Relaxed point defects in Zn3BAsO7 (Pna21)

Each is one defect in a periodic cell, named by the atoms that it adds and removes. Nearby atoms may have rearranged, and its site needn't be the most stable one. Unless it was free, the lattice is the bulk crystal's, which may come from another functional.

F in place of one O atom (As8B8FO55Zn24, charge +1), loosely relaxed in r2SCAN:
96
Lattice="0 8.2445 -4.9188 0 8.2445 4.9188 13.0697 0 0" pbc="T T T"
O 10.56 7.555 -4.187
O 2.494 7.905 -3.992
O 13.028 6.097 -3.176
O 6.576 6.244 -3.162
F 13.032 9.205 -3.085
O 7.93 9.108 -2.857
O 1.405 11.498 -2.852
O 11.677 11.481 -2.855
O 5.126 9.212 -2.788
B 9.276 4.577 -2.563
Zn 5.345 4.727 -2.565
B 2.556 7.82 -2.605
Zn 9.766 10.062 -2.554
Zn 3.279 10.498 -2.567
Zn 1.646 5.103 -2.384
Zn 8.184 7.245 -2.355
Zn 11.568 7.272 -2.424
As 6.563 10.016 -2.391
As 13.066 10.779 -2.287
O 9.545 5.85 -2.061
O 2.845 6.584 -2.075
O 2.375 8.929 -1.808
O 9.094 3.502 -1.726
O 9.057 11.69 -1.727
O 3.944 3.798 -1.507
O 10.471 8.587 -1.459
O 3.919 12.048 -1.519
O 12.984 7.365 -0.766
O 6.548 1.975 -0.715
O 0.05 2.111 -0.703
O 6.482 4.959 -0.749
O 6.548 10.212 -0.697
O 13.007 10.439 -0.651
O 6.493 13.221 -0.743
O 11.651 5.013 -0.384
O 1.38 5.054 -0.367
O 5.143 7.357 -0.429
O 11.669 13.269 -0.442
O 1.39 13.356 -0.368
O 7.92 15.537 -0.356
Zn 1.316 0.617 -0.282
O 7.943 7.246 -0.346
O 5.122 15.615 -0.347
Zn 3.295 6.383 -0.162
Zn 9.793 14.236 -0.151
B 10.447 0.418 -0.084
Zn 7.732 3.497 -0.085
B 3.878 3.681 -0.123
B 10.422 8.689 -0.073
Zn 1.178 8.841 -0.106
Zn 7.755 11.752 -0.075
B 3.893 11.93 -0.134
Zn 3.287 14.639 -0.099
Zn 11.385 3.144 0.019
Zn 9.792 5.968 -0.049
As 13.036 14.168 0.04
Zn 4.911 1.004 0.092
As 13.045 5.882 0.065
As 6.502 6.451 0.052
Zn 4.897 9.211 0.095
As 6.508 14.712 0.064
Zn 11.211 11.509 0.211
O 3.638 2.428 0.404
O 3.671 10.674 0.386
O 10.236 1.665 0.456
O 10.174 9.925 0.474
O 4.016 4.779 0.698
O 10.575 7.582 0.735
O 4.042 13.019 0.698
O 2.61 7.89 0.907
O 9.131 4.417 0.968
O 9.233 12.683 0.966
O 6.588 3.262 1.722
O 6.521 6.266 1.748
O 0.062 9.104 1.702
O 6.635 11.514 1.716
O 0.046 6.1 1.755
O 1.412 11.491 2.039
O 7.966 9.115 2.071
O 5.176 9.193 2.101
O 11.681 11.422 2.193
B 2.705 7.806 2.286
Zn 3.28 10.559 2.312
B 9.182 4.534 2.351
Zn 5.32 4.742 2.359
Zn 11.87 7.622 2.367
Zn 9.778 10.068 2.411
Zn 1.751 5.124 2.529
Zn 8.177 7.25 2.542
As 6.589 10.015 2.508
As 0.046 10.596 2.514
O 9.402 5.792 2.86
O 2.95 6.58 2.86
O 2.563 8.922 3.084
O 10.489 8.56 3.454
O 13.014 7.426 4.174

F in place of one O atom (As8B8FO55Zn24, charge -1), loosely relaxed in r2SCAN:
96
Lattice="0 8.2445 -4.9188 0 8.2445 4.9188 13.0697 0 0" pbc="T T T"
O 10.45 7.617 -4.144
O 2.697 7.989 -3.997
F 0.039 8.908 -3.284
O 6.567 6.284 -3.19
O 12.866 6.11 -3.012
O 1.484 11.419 -2.969
O 5.186 9.159 -2.855
O 7.998 9.171 -2.934
O 11.742 11.341 -2.719
Zn 5.343 4.754 -2.607
B 2.7 7.782 -2.624
Zn 3.194 10.423 -2.609
B 9.122 4.556 -2.548
Zn 1.568 5.111 -2.487
Zn 11.798 7.701 -2.492
As 6.6 9.994 -2.461
Zn 9.985 10.181 -2.53
Zn 8.367 7.367 -2.363
O 2.905 6.502 -2.17
O 9.392 5.783 -1.99
As 0.135 11.845 -1.869
O 8.943 3.452 -1.746
O 2.568 8.821 -1.735
O 9.008 11.695 -1.741
O 3.978 3.757 -1.557
O 3.971 12.044 -1.597
O 10.332 8.554 -1.451
O 6.435 4.98 -0.756
O 6.52 10.227 -0.768
O 6.565 13.23 -0.765
O 6.48 1.962 -0.74
O 0.07 2.076 -0.663
O 12.913 7.476 -0.722
O 0.055 10.548 -0.622
O 5.11 15.565 -0.457
O 11.69 4.952 -0.385
O 1.373 5.196 -0.37
O 5.058 7.359 -0.408
O 7.826 7.379 -0.412
O 7.898 15.582 -0.398
B 3.881 3.67 -0.187
Zn 3.206 6.482 -0.242
Zn 1.131 8.957 -0.206
B 3.929 11.942 -0.189
O 11.611 13.226 -0.179
B 10.391 0.462 -0.069
Zn 7.724 3.495 -0.1
Zn 9.88 5.877 -0.094
B 10.297 8.661 -0.062
Zn 7.768 11.705 -0.086
Zn 9.805 14.215 -0.064
Zn 3.215 14.619 -0.139
Zn 1.187 0.568 -0.041
As 6.468 6.492 0.009
Zn 4.868 9.237 0.018
As 6.513 14.731 0.041
Zn 4.814 0.92 0.06
As 12.992 5.971 0.062
Zn 11.454 11.296 0.235
O 1.502 13.46 0.227
As 13.012 14.141 0.214
Zn 11.702 3.071 0.271
O 3.642 10.703 0.335
O 10.255 1.733 0.427
O 3.684 2.446 0.388
O 10.127 9.918 0.477
O 3.921 4.805 0.638
O 4.147 13.03 0.607
O 10.406 7.559 0.755
O 2.492 7.903 0.921
O 9.059 4.483 0.995
O 9.077 12.717 0.992
O 6.577 3.249 1.657
O 12.964 6.148 1.732
O 6.544 6.284 1.708
O 13.059 9.054 1.733
O 6.563 11.484 1.668
Zn 2.391 4.873 1.994
O 7.932 9.121 2.049
O 5.128 9.186 2.042
O 1.41 11.425 2.138
O 11.668 11.349 2.241
B 2.557 7.778 2.302
Zn 3.25 10.482 2.292
B 9.164 4.557 2.373
Zn 5.5 4.729 2.424
Zn 11.812 7.582 2.41
Zn 9.79 10.103 2.437
Zn 8.269 7.271 2.513
As 6.543 9.999 2.489
As 0.04 10.52 2.564
O 2.776 6.526 2.848
O 9.444 5.791 2.921
O 2.479 8.873 3.135
O 10.439 8.554 3.463
O 12.992 7.318 4.22

F in place of one O atom (As8B8FO55Zn24, atomic moments summing to 0.8 μB), loosely relaxed in r2SCAN:
96
Lattice="0 8.2445 -4.9188 0 8.2445 4.9188 13.0697 0 0" pbc="T T T"
O 10.464 7.562 -4.202
O 2.533 7.929 -3.991
F 12.871 8.749 -3.44
O 12.991 6.014 -3.152
O 6.589 6.273 -3.184
O 7.957 9.136 -2.868
O 5.154 9.2 -2.803
O 1.459 11.606 -2.811
O 11.751 11.324 -2.725
B 9.215 4.574 -2.572
Zn 5.36 4.748 -2.568
B 2.57 7.843 -2.606
Zn 3.246 10.567 -2.582
Zn 11.65 7.391 -2.505
Zn 9.835 10.1 -2.538
Zn 1.641 5.115 -2.378
Zn 8.243 7.277 -2.385
As 6.579 10.021 -2.409
As 0.158 10.578 -2.276
O 9.509 5.827 -2.05
O 2.834 6.606 -2.065
O 2.386 8.955 -1.81
O 9.028 3.491 -1.748
O 9.044 11.707 -1.74
O 3.955 3.811 -1.514
O 10.441 8.554 -1.467
O 3.991 12.041 -1.498
O 6.493 4.979 -0.77
O 12.974 7.385 -0.756
O 6.502 13.241 -0.761
O 6.536 1.981 -0.726
O 0.039 2.134 -0.671
O 6.545 10.222 -0.714
O 0.072 10.514 -0.535
O 1.392 5.091 -0.36
O 7.923 7.286 -0.377
O 5.125 7.369 -0.429
O 11.65 13.231 -0.423
O 5.11 15.617 -0.365
O 7.897 15.582 -0.399
O 11.672 4.972 -0.345
O 1.409 13.361 -0.303
Zn 1.213 0.559 -0.227
B 10.39 0.434 -0.091
Zn 7.742 3.496 -0.094
B 3.906 3.705 -0.129
Zn 9.816 5.94 -0.084
Zn 3.274 6.401 -0.142
B 10.401 8.669 -0.084
Zn 7.744 11.753 -0.09
B 3.924 11.94 -0.119
Zn 9.797 14.2 -0.14
Zn 3.281 14.645 -0.09
As 6.5 6.473 0.03
Zn 1.159 8.87 -0.048
As 6.511 14.735 0.041
Zn 4.888 0.999 0.092
As 13.044 5.9 0.064
Zn 4.891 9.231 0.081
Zn 11.4 11.387 0.118
As 13.016 14.121 0.065
Zn 11.499 3.108 0.2
O 10.205 1.686 0.445
O 3.671 2.459 0.407
O 10.195 9.919 0.447
O 3.674 10.692 0.41
O 4.056 4.807 0.685
O 10.538 7.567 0.734
O 4.063 13.037 0.707
O 2.595 7.914 0.934
O 9.123 4.438 0.968
O 9.144 12.706 0.965
O 6.59 3.269 1.703
O 6.542 6.28 1.725
O 6.593 11.51 1.694
O 0.012 6.124 1.752
O 0.043 9.082 1.776
O 7.968 9.141 2.043
O 5.177 9.179 2.091
O 1.403 11.488 2.083
O 11.676 11.407 2.159
B 9.175 4.552 2.348
Zn 5.341 4.759 2.35
B 2.681 7.825 2.317
Zn 3.262 10.557 2.33
Zn 11.82 7.606 2.38
Zn 9.803 10.112 2.39
Zn 8.203 7.277 2.517
As 6.583 10.017 2.498
As 0.031 10.592 2.547
Zn 1.662 5.184 2.58
O 9.41 5.808 2.864
O 2.923 6.592 2.876
O 2.536 8.93 3.126
O 10.454 8.578 3.444
O 12.983 7.345 4.142
